Relaxed structures: P42/mnm SnO2(110) on Immm Rb2PtS2(013)

4 cells of SnO2(110) on 2 of Rb2PtS2(013), with [1-1-1] along [100]; the film is strained by +3.2% and −2.2% in the plane and −0.6% along its normal. The learned potential PET-MAD placed the film on the substrate, for up to three pairs of terminations. DFT then relaxed up to 6 Å on each side of the interface, with the rest of the substrate held and the rest of the film rigid, and the same atoms of each slab alone.

The interface (96 O, 16 Pt, 32 Rb, 32 S and 48 Sn atoms), relaxed in r2SCAN+rVV10:
224
Lattice="-7.283 0 0 -1.8208 -11.943 0 0 0 56" pbc="T T F"
S -5.462 -11.893 6.63
S -1.82 -11.893 6.63
Rb -7.282 -6.775 6.932
Rb -3.64 -6.775 6.932
Pt -7.283 -10.544 7.274
Pt -3.642 -10.544 7.274
Rb -5.455 -2.407 7.386
Rb -1.814 -2.407 7.386
S -5.462 -9.168 7.906
S -1.821 -9.168 7.906
S -5.464 -5.269 9.241
S -1.823 -5.269 9.241
Rb -5.459 -11.767 9.967
Rb -1.817 -11.767 9.967
Pt -7.286 -3.942 9.993
Pt -3.644 -3.942 9.993
Rb -7.281 -7.984 10.381
Rb -3.639 -7.984 10.381
S -5.464 -2.602 10.734
S -1.823 -2.602 10.734
S -7.283 -10.627 12.47
S -3.642 -10.627 12.47
Rb -5.462 -5.152 12.871
Rb -1.821 -5.152 12.871
Pt -5.462 -9.234 13.096
Pt -1.821 -9.234 13.096
Rb -7.283 -1.373 13.32
Rb -3.642 -1.373 13.32
S -7.283 -7.841 13.721
S -3.641 -7.841 13.721
S -7.283 -4.003 15.447
S -3.641 -4.003 15.447
Rb -7.283 -10.471 15.848
Rb -3.641 -10.471 15.848
Pt -5.462 -2.61 16.073
Pt -1.821 -2.61 16.073
Rb -5.462 -6.692 16.297
Rb -1.821 -6.692 16.297
S -7.283 -1.217 16.698
S -3.642 -1.217 16.698
S -5.462 -9.322 18.424
S -1.821 -9.322 18.424
Rb -7.283 -3.847 18.826
Rb -3.641 -3.847 18.826
Pt -7.283 -7.929 19.05
Pt -3.642 -7.929 19.05
Rb -5.462 -0.068 19.274
Rb -1.821 -0.068 19.274
S -5.462 -6.536 19.676
S -1.821 -6.536 19.676
S -5.462 -2.697 21.401
S -1.821 -2.697 21.401
Rb -5.462 -9.166 21.803
Rb -1.821 -9.166 21.803
Pt -7.283 -1.305 22.027
Pt -3.641 -1.305 22.027
Rb -7.283 -5.387 22.251
Rb -3.642 -5.387 22.251
S -7.283 -11.855 22.653
S -3.642 -11.855 22.653
S -7.299 -8.016 24.415
S -3.65 -7.999 24.382
Rb -1.762 -2.656 24.704
Rb -5.405 -2.578 24.748
Pt -5.479 -6.637 25.048
Pt -1.834 -6.635 25.051
Rb -1.831 -10.678 25.158
Rb -5.44 -10.623 25.181
S -7.296 -5.285 25.742
S -3.653 -5.241 25.661
S -3.463 -1.331 27.11
S -7.221 -1.401 27.15
Pt -5.344 -0.068 27.776
Rb -7.474 -7.98 28.005
Rb -3.853 -7.683 27.994
Pt -1.691 -0.116 28.076
Rb -5.51 -3.889 28.173
Rb -1.934 -3.985 28.282
S -5.348 -10.568 28.545
S -8.917 -10.84 28.599
O -3.833 -4.994 30.046
O -2.182 -7.882 30.118
O -5.02 -1.948 30.125
O -8.397 -10.906 30.163
O -4.75 -7.566 31.186
Sn -6.668 -6.45 31.221
O -1.315 -5.316 31.227
O -6.286 -4.232 31.194
O -2.539 -2.515 31.182
O -3.463 -10.408 31.334
O -7.093 -8.672 31.263
Sn -3.045 -6.424 31.309
Sn -4.395 -3.471 31.341
O -0.302 -1.399 31.286
Sn -5.296 -9.52 31.409
Sn -5.716 -0.571 31.406
Sn -2.108 -0.482 31.424
O -5.748 -11.552 31.479
Sn -1.693 -9.345 31.479
Sn -0.76 -3.414 31.601
O -8.266 -10.974 32.663
O -2.33 -7.869 32.735
O -3.761 -4.957 32.684
O -5.071 -2.023 32.742
O -5.282 -9.456 33.447
O -6.668 -6.445 33.365
O -0.749 -3.447 33.547
O -2.093 -0.514 33.45
O -6.415 -11.875 34.736
Sn -8.251 -10.946 34.731
O -2.805 -10.007 34.722
O -7.787 -8.891 34.716
Sn -5.987 -7.943 34.709
Sn -3.715 -4.965 34.734
Sn -4.616 -10.934 34.755
Sn -2.342 -7.941 34.76
O -4.182 -7.018 34.754
O -1.874 -5.885 34.755
Sn -7.336 -4.997 34.765
O -5.552 -4.041 34.767
O -3.232 -2.914 34.756
Sn -5.072 -1.99 34.763
Sn -1.435 -1.97 34.821
O -6.908 -1.049 34.751
O -5.301 -9.447 36.038
O -6.667 -6.462 36.038
O -0.75 -3.476 36.038
O -2.115 -0.49 36.038
O -8.258 -10.94 36.79
O -2.341 -7.954 36.79
O -3.707 -4.968 36.79
O -5.072 -1.982 36.79
O -5.768 -11.492 38.084
O -3.465 -10.384 38.082
Sn -5.299 -9.445 38.084
Sn -1.657 -9.446 38.084
O -7.133 -8.506 38.084
O -4.83 -7.398 38.082
Sn -6.664 -6.46 38.084
Sn -3.022 -6.46 38.084
O -1.216 -5.521 38.084
O -6.196 -4.412 38.082
Sn -4.388 -3.475 38.084
Sn -0.747 -3.474 38.084
O -2.582 -2.535 38.084
O -0.279 -1.427 38.082
Sn -5.754 -0.489 38.084
Sn -2.112 -0.488 38.084
O -8.26 -10.94 39.377
O -2.343 -7.955 39.377
O -3.708 -4.969 39.377
O -5.074 -1.983 39.377
O -5.3 -9.447 40.129
O -6.665 -6.461 40.129
O -0.748 -3.475 40.129
O -2.113 -0.49 40.129
O -6.424 -11.877 41.422
Sn -8.258 -10.938 41.423
Sn -4.616 -10.939 41.423
O -2.809 -9.999 41.423
O -7.789 -8.891 41.422
Sn -5.981 -7.953 41.423
Sn -2.34 -7.953 41.423
O -4.175 -7.013 41.423
O -1.872 -5.905 41.422
Sn -7.347 -4.967 41.423
Sn -3.706 -4.967 41.423
O -5.54 -4.028 41.423
O -3.237 -2.92 41.422
Sn -5.071 -1.981 41.423
Sn -1.429 -1.982 41.423
O -6.906 -1.042 41.423
O -5.301 -9.447 42.717
O -6.667 -6.462 42.717
O -0.75 -3.476 42.717
O -2.115 -0.49 42.717
O -8.258 -10.94 43.469
O -2.341 -7.954 43.469
O -3.707 -4.968 43.469
O -5.072 -1.982 43.469
O -3.458 -10.378 44.747
Sn -1.66 -9.448 44.706
O -4.824 -7.392 44.747
Sn -3.026 -6.463 44.706
O -6.189 -4.407 44.747
Sn -4.391 -3.477 44.706
O -0.272 -1.421 44.747
Sn -5.757 -0.491 44.706
O -5.778 -11.507 44.751
Sn -5.3 -9.45 44.799
O -7.143 -8.522 44.751
Sn -6.666 -6.464 44.799
O -1.226 -5.536 44.751
Sn -0.749 -3.478 44.799
O -2.591 -2.55 44.751
Sn -2.114 -0.492 44.799
O -8.261 -10.941 46.012
O -2.344 -7.955 46.012
O -3.709 -4.97 46.012
O -5.075 -1.984 46.012
O -5.302 -9.451 46.834
O -6.668 -6.465 46.834
O -0.75 -3.479 46.834
O -2.116 -0.493 46.834
Sn -8.262 -10.941 47.998
Sn -2.345 -7.955 47.998
Sn -3.71 -4.969 47.998
Sn -5.076 -1.983 47.998
O -6.483 -11.892 48.262
Sn -4.621 -10.942 48.283
O -2.761 -9.991 48.263
O -7.848 -8.906 48.262
Sn -5.987 -7.956 48.283
O -4.126 -7.005 48.263
O -1.931 -5.92 48.262
Sn -7.352 -4.971 48.283
O -5.492 -4.019 48.263
O -3.296 -2.935 48.262
Sn -1.435 -1.985 48.283
O -6.857 -1.033 48.263
O -5.308 -9.452 49.423
O -6.674 -6.466 49.423
O -0.756 -3.48 49.423
O -2.122 -0.494 49.423

The strained slab of P42/mnm SnO2(110) alone (96 O and 48 Sn atoms), relaxed in r2SCAN+rVV10:
144
Lattice="-7.283 0 0 -1.8208 -11.943 0 0 0 33.6" pbc="T T F"
O -8.241 -10.996 7.133
O -2.323 -8.01 7.133
O -3.689 -5.024 7.133
O -5.054 -2.038 7.133
O -5.696 -11.54 8.308
O -3.497 -10.45 8.31
Sn -1.638 -9.502 8.271
O -7.062 -8.554 8.308
O -4.863 -7.464 8.31
Sn -3.004 -6.516 8.27
O -1.145 -5.569 8.308
O -6.228 -4.479 8.31
Sn -4.369 -3.53 8.27
O -2.51 -2.583 8.308
O -0.311 -1.493 8.309
Sn -5.735 -0.545 8.271
Sn -5.28 -9.502 8.558
Sn -6.645 -6.516 8.558
Sn -0.728 -3.531 8.558
Sn -2.093 -0.545 8.558
O -8.238 -10.995 9.724
O -2.321 -8.009 9.724
O -3.686 -5.023 9.724
O -5.052 -2.038 9.724
O -5.278 -9.502 10.536
O -6.643 -6.516 10.536
O -0.726 -3.53 10.536
O -2.092 -0.545 10.536
O -6.391 -11.921 11.806
Sn -8.236 -10.995 11.752
Sn -4.595 -10.995 11.847
O -2.799 -10.069 11.806
O -7.756 -8.935 11.806
Sn -5.96 -8.009 11.847
Sn -2.319 -8.009 11.752
O -4.164 -7.083 11.805
O -1.84 -5.949 11.805
Sn -7.326 -5.023 11.847
Sn -3.685 -5.023 11.752
O -5.53 -4.097 11.806
O -3.205 -2.964 11.806
Sn -5.05 -2.037 11.752
Sn -1.409 -2.038 11.847
O -6.896 -1.111 11.806
O -5.277 -9.502 13.084
O -6.642 -6.516 13.084
O -0.725 -3.53 13.084
O -2.091 -0.544 13.084
O -8.234 -10.994 13.837
O -2.316 -8.008 13.837
O -3.682 -5.022 13.837
O -5.048 -2.037 13.837
O -5.743 -11.546 15.131
O -3.44 -10.438 15.129
Sn -5.274 -9.5 15.13
Sn -1.632 -9.5 15.131
O -7.109 -8.561 15.131
O -4.806 -7.452 15.129
Sn -6.64 -6.514 15.13
Sn -2.998 -6.515 15.131
O -1.191 -5.575 15.131
O -6.171 -4.467 15.129
Sn -4.364 -3.529 15.131
Sn -0.722 -3.528 15.13
O -2.557 -2.589 15.131
O -0.254 -1.481 15.129
Sn -5.729 -0.543 15.131
Sn -2.088 -0.542 15.13
O -8.236 -10.995 16.424
O -2.318 -8.009 16.424
O -3.684 -5.023 16.424
O -5.049 -2.037 16.424
O -5.275 -9.501 17.176
O -6.641 -6.515 17.176
O -0.723 -3.53 17.176
O -2.089 -0.544 17.176
O -6.399 -11.931 18.469
Sn -8.233 -10.992 18.47
Sn -4.591 -10.993 18.47
O -2.785 -10.053 18.47
O -7.765 -8.945 18.469
Sn -5.957 -8.008 18.47
Sn -2.315 -8.007 18.47
O -4.15 -7.068 18.47
O -1.847 -5.96 18.469
Sn -7.322 -5.022 18.47
Sn -3.681 -5.021 18.47
O -5.516 -4.082 18.47
O -3.213 -2.974 18.469
Sn -5.047 -2.035 18.47
Sn -1.405 -2.036 18.47
O -6.881 -1.096 18.47
O -5.277 -9.502 19.763
O -6.642 -6.516 19.763
O -0.725 -3.53 19.763
O -2.091 -0.544 19.763
O -8.234 -10.994 20.516
O -2.316 -8.008 20.516
O -3.682 -5.022 20.516
O -5.048 -2.037 20.516
O -5.753 -11.562 21.798
O -3.433 -10.432 21.794
Sn -5.276 -9.504 21.846
Sn -1.636 -9.503 21.753
O -7.118 -8.576 21.798
O -4.799 -7.446 21.794
Sn -6.641 -6.518 21.846
Sn -3.001 -6.517 21.753
O -1.201 -5.59 21.798
O -6.164 -4.461 21.794
Sn -4.367 -3.531 21.753
Sn -0.724 -3.532 21.846
O -2.567 -2.604 21.798
O -0.247 -1.475 21.794
Sn -5.732 -0.545 21.753
Sn -2.09 -0.547 21.846
O -8.236 -10.995 23.059
O -2.319 -8.01 23.059
O -3.685 -5.024 23.059
O -5.05 -2.038 23.059
O -5.278 -9.505 23.881
O -6.643 -6.519 23.881
O -0.726 -3.534 23.881
O -2.091 -0.548 23.881
Sn -8.238 -10.995 25.045
Sn -2.32 -8.009 25.045
Sn -3.686 -5.023 25.045
Sn -5.051 -2.038 25.045
Sn -4.596 -10.996 25.33
O -2.736 -10.045 25.31
O -7.824 -8.96 25.309
Sn -5.962 -8.011 25.33
O -4.102 -7.059 25.31
O -1.906 -5.975 25.309
Sn -7.328 -5.025 25.33
O -5.467 -4.073 25.31
O -3.272 -2.989 25.309
Sn -1.41 -2.039 25.33
O -6.833 -1.088 25.31
O -4.637 -0.003 25.309
O -5.284 -9.506 26.47
O -6.649 -6.52 26.47
O -0.732 -3.534 26.47
O -2.097 -0.548 26.47
